Relaxed structures from a DFT study of the reaction C4H9S* + H2 → BuSH + H* at a full inhibitor layer of butanethiol (bound by BuSH → C4H9S* + ½ H2; 5.7 per nm²) on bare Ru(0001)

They can include metastable forms and reference structures, such as a clean host or a free molecule. Learned potentials proposed many of the starting structures, and made any amorphous part.

A slab (C36H81Ru100S9), relaxed in r2SCAN+rVV10 with the first 50 atoms held:
226
Lattice="13.485 0 0 -6.7425 11.6784 0 0 0 30" pbc="T T F"
Ru 0 1.557 6
Ru 2.697 1.557 6
Ru 5.394 1.557 6
Ru 8.091 1.557 6
Ru 10.788 1.557 6
Ru -1.349 3.893 6
Ru 1.348 3.893 6
Ru 4.045 3.893 6
Ru 6.742 3.893 6
Ru 9.439 3.893 6
Ru -2.697 6.229 6
Ru 0 6.229 6
Ru 2.697 6.229 6
Ru 5.394 6.229 6
Ru 8.091 6.229 6
Ru -4.046 8.564 6
Ru -1.349 8.564 6
Ru 1.348 8.564 6
Ru 4.045 8.564 6
Ru 6.742 8.564 6
Ru -5.394 10.9 6
Ru -2.697 10.9 6
Ru 0 10.9 6
Ru 2.697 10.9 6
Ru 5.394 10.9 6
Ru 1.348 0.779 8.126
Ru 4.045 0.779 8.126
Ru 6.742 0.779 8.126
Ru 9.439 0.779 8.126
Ru 12.136 0.779 8.126
Ru 0 3.114 8.126
Ru 2.697 3.114 8.126
Ru 5.394 3.114 8.126
Ru 8.091 3.114 8.126
Ru 10.788 3.114 8.126
Ru -1.349 5.45 8.126
Ru 1.348 5.45 8.126
Ru 4.045 5.45 8.126
Ru 6.742 5.45 8.126
Ru 9.439 5.45 8.126
Ru -2.697 7.786 8.126
Ru 0 7.786 8.126
Ru 2.697 7.786 8.126
Ru 5.394 7.786 8.126
Ru 8.091 7.786 8.126
Ru -4.046 10.121 8.126
Ru -1.349 10.121 8.126
Ru 1.348 10.121 8.126
Ru 4.045 10.121 8.126
Ru 6.742 10.121 8.126
Ru 5.388 1.555 10.237
Ru 8.087 1.551 10.24
Ru 10.783 1.559 10.239
Ru -1.358 3.894 10.248
Ru 6.735 3.9 10.244
Ru -2.701 6.234 10.232
Ru -0.009 6.222 10.232
Ru 8.09 6.229 10.243
Ru -4.051 8.569 10.239
Ru -1.346 8.556 10.243
Ru 1.354 8.554 10.248
Ru 4.052 8.565 10.236
Ru -2.707 10.902 10.239
Ru 0.004 10.904 10.245
Ru 2.702 10.899 10.232
Ru 0.01 1.554 10.258
Ru 2.69 1.568 10.25
Ru 1.358 3.882 10.25
Ru 4.042 3.893 10.254
Ru 9.446 3.896 10.251
Ru 2.698 6.231 10.258
Ru 5.4 6.241 10.253
Ru 6.736 8.571 10.27
Ru -5.392 10.903 10.266
Ru 5.398 10.9 10.258
Ru 1.353 0.784 12.343
Ru 4.054 0.774 12.292
Ru 6.771 0.773 12.315
Ru 9.434 0.769 12.292
Ru 12.127 0.781 12.315
Ru -0.006 3.137 12.317
Ru 5.398 3.096 12.311
Ru 10.776 3.112 12.319
Ru 8.073 3.151 12.295
Ru -1.338 5.437 12.304
Ru 4.048 5.422 12.313
Ru 9.412 5.434 12.324
Ru 1.334 5.477 12.294
Ru 6.752 5.465 12.282
Ru -2.68 7.746 12.308
Ru 0.006 7.795 12.318
Ru 2.702 7.771 12.323
Ru 8.088 7.775 12.319
Ru -4.019 10.121 12.327
Ru -1.34 10.116 12.299
Ru 1.343 10.129 12.312
Ru 4.044 10.114 12.315
Ru 2.687 3.146 12.353
Ru 5.426 7.771 12.352
Ru 6.748 10.175 12.352
S 5.364 1.502 14.048
S -4.025 8.489 14.02
S 4.021 8.57 14.029
S 0.014 9.319 14.042
S 10.655 1.564 14.07
S -0.166 4.608 14.123
S 3.593 4.299 14.294
S 8.511 4.395 14.26
S -5.869 11.329 14.324
H 6.228 4.629 15.101
H 7.077 6.186 15.109
H 2.058 6 15.193
H -0.09 1.661 15.266
H -2.206 4.209 15.303
C 7.176 5.121 15.34
H 8.644 1.39 15.353
H 3.518 1.762 15.497
C -0.034 0.629 15.618
C 9.691 1.243 15.632
C -1.201 4.462 15.643
C 2.851 5.369 15.602
H 12.434 0.237 15.692
C 4.492 1.294 15.66
H 4.338 0.216 15.764
H 9.858 0.178 15.818
C -4.515 8.211 15.771
H 7.893 8.397 15.779
C 3.846 8.876 15.845
H 3.697 6.007 15.88
H -1.659 6.533 15.898
H 9.15 7.146 15.945
C 0.159 9.092 15.859
H 3.205 9.758 15.914
H 5.765 9.807 15.884
H 1.038 8.461 16.007
H -0.789 3.62 16.205
H -0.727 8.525 16.154
H -0.566 11.061 16.183
H 3.312 8.02 16.263
H 1.171 10.93 16.299
C -1.166 5.733 16.463
H 5.756 8.159 16.47
C 5.197 9.1 16.495
H -3.953 10.137 16.517
H 9.85 3.136 16.609
H 1.439 4.066 16.569
H -0.125 6.046 16.605
C 0.236 10.429 16.568
H 5.268 2.993 16.698
H 1.719 0.917 16.83
H 6.271 1.558 16.847
C 5.231 1.905 16.83
C 10.099 2.092 16.814
C 2.396 4.553 16.797
C 7.584 4.887 16.787
H -2.731 8.896 16.767
C -3.81 9.085 16.786
C 0.707 0.509 16.94
H 8.621 5.219 16.926
H 11.181 2.047 16.952
H 3.113 3.745 16.981
H 7.582 3.81 16.996
H -5.907 11.126 17.188
H 6.707 6.681 17.552
H 5.661 5.281 17.68
H -2.912 5.448 17.695
C -1.828 5.545 17.827
C 6.701 5.613 17.792
H -0.082 2.283 17.871
H 1.646 6.273 17.858
C 5.08 9.61 17.933
H 4.402 10.472 17.944
H 8.317 1.694 17.954
H 12.446 0.841 18.148
C -0.01 1.211 18.09
C 4.545 1.553 18.147
C 9.403 1.641 18.095
H 3.484 1.816 18.076
C 2.281 5.402 18.06
H 8.024 8.958 18.149
C 0.116 10.317 18.087
C -4.374 8.814 18.18
H 4.578 0.467 18.284
H 9.631 0.585 18.283
H -1.497 4.595 18.263
H 3.272 5.804 18.302
H -0.85 9.866 18.336
H 6.051 9.995 18.256
H -1.787 7.645 18.358
H -4.222 7.757 18.43
H 1.256 8.489 18.37
H 2.208 9.966 18.495
H 0.099 11.327 18.51
H 3.662 8.108 18.628
C 1.239 9.52 18.73
C -1.517 6.68 18.792
C 4.609 8.558 18.929
H 0.734 4.245 19.047
H -0.449 6.711 19.022
H 5.343 7.755 19.014
H -3.904 10.753 19.018
H 9.58 3.534 19.135
C 7.175 5.413 19.225
C 5.163 2.253 19.347
C 9.81 2.479 19.3
H 5.073 3.338 19.251
C 1.737 4.629 19.252
C -3.777 9.697 19.265
C 0.665 1.006 19.439
H 1.705 1.339 19.419
H 6.228 2.018 19.436
H 8.186 5.809 19.355
H -2.708 9.511 19.386
H 10.886 2.402 19.481
H 2.375 3.772 19.483
H 7.202 4.354 19.487
H -2.06 6.575 19.734
H -6.079 11.628 19.718
H 1.141 9.487 19.817
H 6.526 5.917 19.944
H 4.467 8.988 19.923
H 1.679 5.252 20.147
H 0.155 1.562 20.229
H 9.294 2.16 20.208
H -4.253 9.519 20.231
H 4.678 1.958 20.28

A slab (C36H83Ru100S9), relaxed in r2SCAN+rVV10 with the first 50 atoms held:
228
Lattice="13.485 0 0 -6.7425 11.6784 0 0 0 30" pbc="T T F"
Ru 0 1.557 6
Ru 2.697 1.557 6
Ru 5.394 1.557 6
Ru 8.091 1.557 6
Ru 10.788 1.557 6
Ru -1.349 3.893 6
Ru 1.348 3.893 6
Ru 4.045 3.893 6
Ru 6.742 3.893 6
Ru 9.439 3.893 6
Ru -2.697 6.229 6
Ru 0 6.229 6
Ru 2.697 6.229 6
Ru 5.394 6.229 6
Ru 8.091 6.229 6
Ru -4.046 8.564 6
Ru -1.349 8.564 6
Ru 1.348 8.564 6
Ru 4.045 8.564 6
Ru 6.742 8.564 6
Ru -5.394 10.9 6
Ru -2.697 10.9 6
Ru 0 10.9 6
Ru 2.697 10.9 6
Ru 5.394 10.9 6
Ru 1.348 0.779 8.126
Ru 4.045 0.779 8.126
Ru 6.742 0.779 8.126
Ru 9.439 0.779 8.126
Ru 12.136 0.779 8.126
Ru 0 3.114 8.126
Ru 2.697 3.114 8.126
Ru 5.394 3.114 8.126
Ru 8.091 3.114 8.126
Ru 10.788 3.114 8.126
Ru -1.349 5.45 8.126
Ru 1.348 5.45 8.126
Ru 4.045 5.45 8.126
Ru 6.742 5.45 8.126
Ru 9.439 5.45 8.126
Ru -2.697 7.786 8.126
Ru 0 7.786 8.126
Ru 2.697 7.786 8.126
Ru 5.394 7.786 8.126
Ru 8.091 7.786 8.126
Ru -4.046 10.121 8.126
Ru -1.349 10.121 8.126
Ru 1.348 10.121 8.126
Ru 4.045 10.121 8.126
Ru 6.742 10.121 8.126
Ru 8.09 1.548 10.233
Ru 2.693 1.57 10.247
Ru 5.391 1.555 10.235
Ru 10.784 1.559 10.239
Ru -1.359 3.895 10.248
Ru 1.358 3.885 10.247
Ru 6.735 3.899 10.242
Ru -2.704 6.235 10.236
Ru -0.009 6.223 10.232
Ru 8.09 6.229 10.247
Ru -4.052 8.571 10.242
Ru -1.35 8.554 10.25
Ru 4.052 8.564 10.238
Ru -2.706 10.902 10.239
Ru 0.004 10.901 10.243
Ru 2.702 10.898 10.23
Ru 0.009 1.555 10.252
Ru 4.04 3.894 10.254
Ru 9.445 3.895 10.25
Ru 2.698 6.233 10.259
Ru 5.4 6.239 10.251
Ru 1.353 8.555 10.252
Ru 6.737 8.57 10.272
Ru -5.39 10.904 10.26
Ru 5.397 10.899 10.259
Ru 1.354 0.794 12.33
Ru 4.053 0.773 12.29
Ru 6.779 0.767 12.307
Ru 9.432 0.765 12.292
Ru 12.129 0.782 12.312
Ru 0.004 3.137 12.31
Ru 5.401 3.096 12.31
Ru 8.072 3.144 12.288
Ru 10.777 3.114 12.32
Ru -1.349 5.44 12.312
Ru 4.048 5.419 12.314
Ru 9.409 5.425 12.326
Ru 1.334 5.474 12.301
Ru 6.749 5.466 12.28
Ru -2.689 7.751 12.315
Ru 0.006 7.798 12.32
Ru 2.701 7.77 12.328
Ru 8.075 7.774 12.327
Ru -4.021 10.12 12.327
Ru -1.344 10.116 12.303
Ru 1.339 10.126 12.312
Ru 4.045 10.113 12.319
Ru 6.748 10.181 12.35
Ru 2.692 3.144 12.353
Ru 5.423 7.769 12.35
S 5.4 1.48 14.03
S -4.062 8.522 14.025
S 4.044 8.564 14.031
S 10.664 1.559 14.06
S -0.104 4.637 14.08
S 0.033 9.311 14.055
S 3.661 4.253 14.291
S 8.52 4.349 14.253
S -5.879 11.381 14.306
H 6.233 4.64 15.053
H 7.139 6.163 15.126
H -0.266 1.65 15.202
C 7.193 5.088 15.329
H 2.135 5.901 15.282
H 8.705 1.389 15.411
H -3.255 6.072 15.367
C -0.047 0.664 15.611
H 3.619 1.709 15.551
H -1.885 4.165 15.569
C 2.992 5.324 15.638
H 4.389 0.123 15.681
C 4.581 1.199 15.65
C 9.762 1.252 15.657
H 6.014 9.675 15.68
H 12.492 0.151 15.801
C -0.836 4.4 15.751
H 3.823 6.013 15.818
C -4.454 8.633 15.82
C 0.369 9.032 15.841
H 9.942 0.191 15.854
H 1.31 8.48 15.874
C 4.066 8.84 15.863
H -5.219 9.412 15.868
H 3.471 9.745 16.013
H -3.243 6.145 16.11
H -1.125 6.471 16.146
H 8.59 7.672 16.083
H -0.346 3.521 16.175
H -0.431 8.382 16.196
H -2.744 9.847 16.242
H 3.545 7.998 16.323
H 6.007 8.05 16.313
H -0.503 10.905 16.313
H 1.244 10.943 16.266
C 5.485 9.011 16.37
H 9.932 3.162 16.597
C -0.661 5.612 16.636
H -2.535 8.147 16.626
C 0.39 10.344 16.597
H 1.715 1.315 16.655
H 0.4 5.849 16.737
C -3.249 8.975 16.671
H 6.396 1.326 16.81
C 5.364 1.694 16.846
C 10.198 2.123 16.813
H 5.425 2.785 16.806
H 1.747 3.985 16.782
C 7.531 4.798 16.784
C 0.819 0.719 16.861
H 11.284 2.089 16.923
H 7.663 3.717 16.915
C 2.698 4.519 16.892
H 3.464 3.744 17.014
H 8.492 5.258 17.043
H -5.564 11.387 17.084
H 5.525 4.75 17.545
H 6.233 6.343 17.513
C 6.455 5.296 17.738
C 5.54 9.582 17.789
H 4.924 10.49 17.816
H -2.355 5.23 17.907
H 8.449 1.683 17.99
H -0.09 2.341 17.963
C -1.276 5.389 18.015
H 1.982 6.222 18.007
H 6.564 9.91 17.998
C 4.687 1.241 18.136
C 0.102 1.27 18.094
H 3.631 1.528 18.096
C 9.539 1.683 18.118
C 2.678 5.387 18.148
C -3.628 9.252 18.128
C 0.416 10.173 18.115
H 4.695 0.145 18.175
H 12.604 0.796 18.183
H 1.739 8.453 18.215
H -4.224 10.168 18.179
H 9.818 0.644 18.333
H 3.666 5.843 18.275
H 8.123 7.953 18.314
H 2.561 10.005 18.349
H -0.884 4.458 18.441
H -0.48 9.626 18.428
H -1.39 7.482 18.569
C 1.656 9.46 18.63
H 0.347 11.163 18.578
H -3.832 7.168 18.702
H 4.116 8.19 18.679
H -2.715 9.458 18.697
C -4.388 8.106 18.785
C 5.093 8.628 18.89
C -1.011 6.541 18.974
H 5.804 7.809 19.013
H 9.628 3.611 19.104
C 6.852 5.154 19.201
H 0.06 6.668 19.15
H 1.867 1.511 19.339
C 9.921 2.575 19.292
H 1.31 4.163 19.303
C 0.881 1.044 19.383
H 6.387 1.569 19.448
C 5.322 1.816 19.391
H 5.24 2.904 19.403
H 7.135 4.125 19.432
C 2.304 4.609 19.4
H 7.71 5.789 19.434
H 11.002 2.562 19.454
H 3.011 3.794 19.578
H -5.713 11.654 19.564
H 1.646 9.369 19.718
H -4.562 8.299 19.845
H 5.021 9.145 19.85
H 6.037 5.435 19.872
H -1.491 6.378 19.942
H 0.357 1.46 20.246
H 9.438 2.253 20.217
H 4.843 1.434 20.295
H 2.3 5.246 20.287

A slab (C36H83Ru100S9), relaxed in r2SCAN+rVV10 with the first 50 atoms held:
228
Lattice="13.485 0 0 -6.7425 11.6784 0 0 0 30" pbc="T T F"
Ru 0 1.557 6
Ru 2.697 1.557 6
Ru 5.394 1.557 6
Ru 8.091 1.557 6
Ru 10.788 1.557 6
Ru -1.349 3.893 6
Ru 1.348 3.893 6
Ru 4.045 3.893 6
Ru 6.742 3.893 6
Ru 9.439 3.893 6
Ru -2.697 6.229 6
Ru 0 6.229 6
Ru 2.697 6.229 6
Ru 5.394 6.229 6
Ru 8.091 6.229 6
Ru -4.046 8.564 6
Ru -1.349 8.564 6
Ru 1.348 8.564 6
Ru 4.045 8.564 6
Ru 6.742 8.564 6
Ru -5.394 10.9 6
Ru -2.697 10.9 6
Ru 0 10.9 6
Ru 2.697 10.9 6
Ru 5.394 10.9 6
Ru 1.348 0.779 8.126
Ru 4.045 0.779 8.126
Ru 6.742 0.779 8.126
Ru 9.439 0.779 8.126
Ru 12.136 0.779 8.126
Ru 0 3.114 8.126
Ru 2.697 3.114 8.126
Ru 5.394 3.114 8.126
Ru 8.091 3.114 8.126
Ru 10.788 3.114 8.126
Ru -1.349 5.45 8.126
Ru 1.348 5.45 8.126
Ru 4.045 5.45 8.126
Ru 6.742 5.45 8.126
Ru 9.439 5.45 8.126
Ru -2.697 7.786 8.126
Ru 0 7.786 8.126
Ru 2.697 7.786 8.126
Ru 5.394 7.786 8.126
Ru 8.091 7.786 8.126
Ru -4.046 10.121 8.126
Ru -1.349 10.121 8.126
Ru 1.348 10.121 8.126
Ru 4.045 10.121 8.126
Ru 6.742 10.121 8.126
Ru 0.011 1.554 10.249
Ru 2.688 1.57 10.244
Ru 5.389 1.556 10.237
Ru 8.082 1.553 10.246
Ru 10.783 1.556 10.24
Ru 1.356 3.885 10.248
Ru 6.735 3.898 10.248
Ru -2.7 6.234 10.231
Ru -0.009 6.223 10.231
Ru 8.089 6.229 10.241
Ru -4.05 8.568 10.24
Ru -1.345 8.557 10.242
Ru 1.355 8.555 10.248
Ru 4.051 8.565 10.236
Ru -2.709 10.899 10.233
Ru 0.003 10.907 10.246
Ru 2.701 10.903 10.241
Ru -1.36 3.891 10.254
Ru 4.043 3.893 10.254
Ru 9.445 3.892 10.256
Ru 2.697 6.232 10.257
Ru 5.401 6.243 10.253
Ru 6.735 8.574 10.274
Ru -5.393 10.902 10.262
Ru 5.401 10.899 10.256
Ru 1.356 0.781 12.33
Ru 4.047 0.772 12.278
Ru 6.757 0.776 12.32
Ru 9.425 0.77 12.303
Ru 12.125 0.781 12.312
Ru -0.002 3.137 12.313
Ru 2.686 3.149 12.348
Ru 5.393 3.089 12.316
Ru 10.781 3.112 12.323
Ru 8.074 3.155 12.305
Ru -1.336 5.436 12.305
Ru 4.048 5.424 12.311
Ru 9.41 5.437 12.321
Ru 1.336 5.478 12.292
Ru 6.75 5.467 12.281
Ru -2.676 7.743 12.306
Ru 0.006 7.794 12.316
Ru 2.703 7.773 12.323
Ru 8.09 7.773 12.316
Ru -4.02 10.116 12.328
Ru -1.34 10.114 12.298
Ru 1.343 10.131 12.314
Ru 4.047 10.115 12.315
Ru 5.427 7.773 12.354
Ru 6.754 10.178 12.357
S -4.02 8.471 14.023
S 4.013 8.577 14.033
S 0.003 9.316 14.04
S 5.291 1.488 14.064
S 10.715 1.469 14.064
S -0.181 4.599 14.126
S 3.571 4.317 14.294
S 8.542 4.407 14.266
S -5.744 11.317 14.319
H 6.24 4.523 15.053
H 6.987 6.13 15.062
H 7.656 2.017 15.243
H 2.034 6.026 15.18
H 0.514 1.763 15.331
H -2.205 4.087 15.298
C 7.148 5.075 15.311
H 3.388 1.795 15.439
H 12.649 0.652 15.544
H 9.177 0.448 15.564
C 0.245 0.741 15.608
C 4.331 1.279 15.642
C -1.21 4.378 15.638
C 2.82 5.391 15.594
H 4.122 0.206 15.697
C 10.17 0.856 15.745
C -4.592 8.158 15.743
H 7.825 8.387 15.712
C 3.775 8.882 15.842
H 3.669 6.022 15.879
H -1.759 6.422 15.929
H 9.024 7.082 15.881
C 0.035 9.053 15.857
H 3.071 9.717 15.894
H 5.599 9.987 15.946
H 10.845 0.034 15.991
H 7.636 1.91 15.979
H -0.844 8.443 16.077
H 0.929 8.457 16.056
H -0.759 3.544 16.182
H -0.828 10.96 16.194
H 3.297 7.991 16.252
H 9.642 2.816 16.432
H 5.743 8.319 16.446
H 0.913 10.944 16.355
H 1.401 4.086 16.543
C -1.233 5.633 16.481
C 5.095 9.199 16.516
H -0.208 5.989 16.635
H -3.994 10.028 16.601
C 0.005 10.378 16.591
C 10.164 1.931 16.81
H 5.174 2.896 16.764
C 2.354 4.573 16.783
C 7.506 4.889 16.778
H -2.826 8.733 16.833
C -3.897 8.96 16.822
C 5.016 1.817 16.88
C 0.764 0.366 16.985
H 1.845 0.533 17.024
H 6.007 1.372 16.992
H 11.189 2.245 17.022
H 3.071 3.767 16.968
H 7.572 3.819 17.002
H 8.504 5.302 16.971
H -6.124 10.972 17.155
H 5.502 5.145 17.523
H 6.454 6.615 17.482
H -2.971 5.239 17.691
C 6.505 5.547 17.717
C -1.896 5.39 17.835
H 8.444 1.238 17.908
H 0.181 2.229 17.887
H 1.6 6.29 17.85
H 3.186 1.901 18.014
C 4.933 9.619 17.978
H 4.243 10.468 18.024
H 12.486 0.944 18.066
C 0.075 1.157 18.095
C 4.208 1.53 18.141
C 9.502 1.455 18.102
C 2.225 5.411 18.052
H 7.881 8.807 18.114
C -0.141 10.234 18.105
C -4.522 8.641 18.18
H 4.124 0.444 18.267
H -1.52 4.45 18.257
H 3.216 5.801 18.314
H -1.076 9.71 18.326
H 5.892 9.995 18.346
H 9.949 0.507 18.419
H -1.959 7.479 18.399
H 9.089 7.572 18.389
H 1.114 8.486 18.403
H 1.967 10.023 18.54
H -0.243 11.234 18.541
H 3.486 8.108 18.583
C -1.645 6.522 18.82
C 1.026 9.514 18.762
H 9.22 3.44 18.93
H 5.16 7.686 18.927
C 4.447 8.511 18.903
H 0.641 4.283 19.011
H -0.581 6.602 19.057
H -4.06 10.532 19.126
C 9.63 2.473 19.227
C 1.654 4.63 19.227
C 6.876 5.355 19.181
H 4.831 3.248 19.301
C -3.953 9.465 19.327
C 4.824 2.158 19.382
H 2.264 3.749 19.442
H 6.946 4.295 19.431
H 7.847 5.808 19.399
C 0.607 0.854 19.489
H 5.86 1.832 19.516
H 10.68 2.628 19.49
H -2.892 9.259 19.479
H 1.675 1.072 19.564
H -6.273 11.478 19.741
H -2.188 6.377 19.757
H 0.915 9.473 19.848
H 6.141 5.805 19.852
H 4.325 8.878 19.924
H 9.104 2.146 20.127
H 1.612 5.237 20.134
H 0.093 1.448 20.247
H 4.272 1.893 20.287
H -4.468 9.249 20.265

A slab (C36H81Ru100S9), relaxed in r2SCAN+rVV10 with the first 50 atoms held:
226
Lattice="13.485 0 0 -6.7425 11.6784 0 0 0 30" pbc="T T F"
Ru 0 1.557 6
Ru 2.697 1.557 6
Ru 5.394 1.557 6
Ru 8.091 1.557 6
Ru 10.788 1.557 6
Ru -1.349 3.893 6
Ru 1.348 3.893 6
Ru 4.045 3.893 6
Ru 6.742 3.893 6
Ru 9.439 3.893 6
Ru -2.697 6.229 6
Ru 0 6.229 6
Ru 2.697 6.229 6
Ru 5.394 6.229 6
Ru 8.091 6.229 6
Ru -4.046 8.564 6
Ru -1.349 8.564 6
Ru 1.348 8.564 6
Ru 4.045 8.564 6
Ru 6.742 8.564 6
Ru -5.394 10.9 6
Ru -2.697 10.9 6
Ru 0 10.9 6
Ru 2.697 10.9 6
Ru 5.394 10.9 6
Ru 1.348 0.779 8.126
Ru 4.045 0.779 8.126
Ru 6.742 0.779 8.126
Ru 9.439 0.779 8.126
Ru 12.136 0.779 8.126
Ru 0 3.114 8.126
Ru 2.697 3.114 8.126
Ru 5.394 3.114 8.126
Ru 8.091 3.114 8.126
Ru 10.788 3.114 8.126
Ru -1.349 5.45 8.126
Ru 1.348 5.45 8.126
Ru 4.045 5.45 8.126
Ru 6.742 5.45 8.126
Ru 9.439 5.45 8.126
Ru -2.697 7.786 8.126
Ru 0 7.786 8.126
Ru 2.697 7.786 8.126
Ru 5.394 7.786 8.126
Ru 8.091 7.786 8.126
Ru -4.046 10.121 8.126
Ru -1.349 10.121 8.126
Ru 1.348 10.121 8.126
Ru 4.045 10.121 8.126
Ru 6.742 10.121 8.126
Ru 5.388 1.556 10.236
Ru 8.087 1.55 10.24
Ru 10.783 1.559 10.239
Ru -1.358 3.895 10.248
Ru 1.356 3.883 10.25
Ru 6.734 3.901 10.245
Ru 9.444 3.896 10.25
Ru -2.701 6.234 10.232
Ru -0.009 6.223 10.232
Ru 8.089 6.23 10.243
Ru -4.05 8.57 10.239
Ru -1.347 8.556 10.243
Ru 1.354 8.556 10.248
Ru 4.053 8.564 10.236
Ru -2.707 10.902 10.239
Ru 0.004 10.905 10.245
Ru 2.702 10.9 10.233
Ru 0.01 1.554 10.258
Ru 2.69 1.569 10.252
Ru 4.04 3.893 10.254
Ru 2.698 6.231 10.258
Ru 5.4 6.241 10.254
Ru 6.736 8.572 10.27
Ru -5.392 10.904 10.265
Ru 5.398 10.9 10.258
Ru 1.353 0.784 12.344
Ru 4.056 0.775 12.292
Ru 6.769 0.774 12.314
Ru 9.435 0.77 12.292
Ru 12.126 0.783 12.313
Ru -0.007 3.137 12.317
Ru 5.397 3.095 12.31
Ru 8.071 3.149 12.293
Ru 10.774 3.114 12.318
Ru -1.337 5.438 12.304
Ru 4.047 5.423 12.314
Ru 9.413 5.436 12.321
Ru 1.333 5.478 12.294
Ru 6.757 5.464 12.286
Ru -2.68 7.747 12.309
Ru 0.008 7.794 12.317
Ru 2.703 7.771 12.324
Ru 8.089 7.778 12.318
Ru -4.018 10.122 12.327
Ru -1.339 10.116 12.3
Ru 1.344 10.131 12.312
Ru 4.045 10.114 12.316
Ru 2.686 3.147 12.354
Ru 5.428 7.771 12.352
Ru 6.747 10.177 12.352
S -4.026 8.494 14.022
S 4.021 8.57 14.029
S 0.013 9.318 14.04
S 5.363 1.506 14.051
S 10.649 1.574 14.071
S -0.169 4.608 14.123
S 3.588 4.301 14.296
S 8.471 4.417 14.251
S -5.874 11.33 14.325
H 6.193 4.645 15.104
H 7.043 6.201 15.125
H 2.059 6.006 15.201
H 8.625 1.431 15.337
H -0.096 1.658 15.271
H -2.224 4.242 15.289
C 7.141 5.134 15.346
H 3.498 1.753 15.481
C -0.048 0.624 15.617
C 9.667 1.267 15.623
C -1.217 4.477 15.635
C 2.844 5.364 15.609
H 4.32 0.208 15.75
H 12.418 0.236 15.679
C 4.472 1.287 15.651
H 9.817 0.2 15.809
C -4.545 8.22 15.765
H 7.867 8.43 15.758
C 3.829 8.872 15.845
H 3.694 5.993 15.898
H -1.641 6.555 15.888
H 9.095 7.15 15.936
C 0.135 9.103 15.859
H 3.186 9.753 15.911
H 5.747 9.805 15.904
H 1 8.456 16.023
H -0.765 8.558 16.149
H -0.824 3.626 16.199
H -0.549 11.092 16.153
H 3.292 8.014 16.254
H 1.181 10.922 16.297
C -1.168 5.746 16.457
H 5.734 8.156 16.486
C 5.173 9.096 16.508
H -3.963 10.13 16.54
H 9.849 3.156 16.606
H 1.411 4.075 16.562
H -0.124 6.04 16.611
C 0.232 10.445 16.557
H 5.226 2.982 16.714
H 1.695 0.893 16.846
C 5.196 1.893 16.834
C 10.082 2.107 16.809
C 2.375 4.542 16.795
C 7.552 4.885 16.789
H -2.756 8.873 16.774
C -3.833 9.073 16.793
C 0.681 0.489 16.944
H 6.239 1.555 16.854
H 11.163 2.046 16.95
H 8.588 5.217 16.932
H 3.078 3.719 16.969
H 7.55 3.807 16.988
H -5.942 11.105 17.186
H 6.68 6.673 17.576
H 5.625 5.276 17.676
H -2.935 5.505 17.668
C -1.851 5.568 17.813
C 6.667 5.601 17.799
H 8.291 1.739 17.945
H -0.1 2.262 17.884
H 1.655 6.262 17.879
C 5.044 9.601 17.947
H 4.366 10.463 17.957
H 12.408 0.828 18.134
C -0.043 1.187 18.093
C 4.505 1.517 18.141
C 9.376 1.664 18.088
H 3.445 1.784 18.073
C 2.275 5.377 18.069
C 0.086 10.348 18.074
H -1.553 4.605 18.245
C -4.399 8.787 18.184
H 7.998 8.927 18.153
H 4.535 0.429 18.255
H 9.583 0.602 18.271
H 3.273 5.758 18.315
H -0.896 9.924 18.311
H 6.014 9.984 18.279
H -4.242 7.728 18.424
H -1.739 7.663 18.361
H 1.172 8.491 18.391
H 2.162 9.943 18.513
H 0.089 11.361 18.49
H 3.616 8.104 18.631
C 1.178 9.527 18.74
C -1.516 6.685 18.792
C 4.566 8.545 18.935
H 0.704 4.243 19.042
H -0.453 6.672 19.045
H 5.295 7.736 19.013
H -3.94 10.719 19.044
H 9.591 3.549 19.133
C 1.717 4.597 19.25
C 7.129 5.377 19.233
C 9.797 2.489 19.296
H 5.018 3.277 19.293
C -3.805 9.661 19.278
C 0.612 0.96 19.447
H 1.657 1.278 19.443
H 6.191 1.967 19.431
C 5.123 2.19 19.356
H 8.138 5.771 19.378
H -2.734 9.481 19.395
H 10.87 2.386 19.482
H 2.334 3.72 19.462
H 7.156 4.313 19.476
H -2.083 6.594 19.721
H -6.151 11.579 19.716
H 1.065 9.508 19.825
H 4.427 8.968 19.932
H 6.473 5.867 19.955
H 0.1 1.514 20.237
H 9.269 2.18 20.201
H 1.679 5.205 20.156
H -4.279 9.469 20.243
H 4.648 1.861 20.284
